Relaxed structures: Fm-3m ScSe(100) on Fm-3m BaO(100)

1 cell of ScSe(100) on 1 of BaO(100), with [01-1] along [011]; the film is strained by +1.1% and +1.1% in the plane and −0.1% along its normal. The learned potential PET-MAD placed the film on the substrate, for up to three pairs of terminations. DFT then relaxed up to 6 Å on each side of the interface, with the rest of the substrate held and the rest of the film rigid, and the same atoms of each slab alone.

The interface (7 Ba, 7 O, 5 Sc and 5 Se atoms), relaxed in r2SCAN+rVV10:
24
Lattice="3.9007 0 0 0 3.9007 0 0 0 44.8" pbc="T T F"
Ba 3.9 3.9 7.169
O 1.946 1.942 7.308
O 3.893 0.004 9.841
Ba 1.953 1.954 9.899
Ba 0 0 12.679
O 1.95 1.95 12.679
O 0 0 15.438
Ba 1.95 1.95 15.438
Ba 0 0 18.196
O 1.95 1.95 18.196
Ba 1.952 1.948 20.868
O 3.9 3.899 20.988
Ba 0.003 3.895 23.658
O 1.954 1.944 24.209
Sc 1.955 1.944 26.22
Se 0.005 3.894 26.686
Se 1.955 1.943 29.227
Sc 0.005 3.893 29.402
Sc 1.956 1.943 32.02
Se 0.005 3.894 32.02
Se 1.954 1.935 34.665
Sc 0.006 3.884 34.792
Sc 1.955 1.934 37.228
Se 0.005 3.884 37.565

The strained slab of Fm-3m ScSe(100) alone (5 Sc and 5 Se atoms), relaxed in r2SCAN+rVV10:
10
Lattice="3.9007 0 0 0 3.9007 0 0 0 25.6" pbc="T T F"
Se 0.006 3.895 7.209
Sc 1.956 1.944 7.61
Sc 0.006 3.895 10
Se 1.957 1.945 10.162
Se 0.007 0.001 12.806
Sc 1.958 1.952 12.806
Se 1.956 1.943 15.451
Sc 0.008 3.893 15.578
Sc 1.957 1.942 18.013
Se 0.007 3.892 18.351
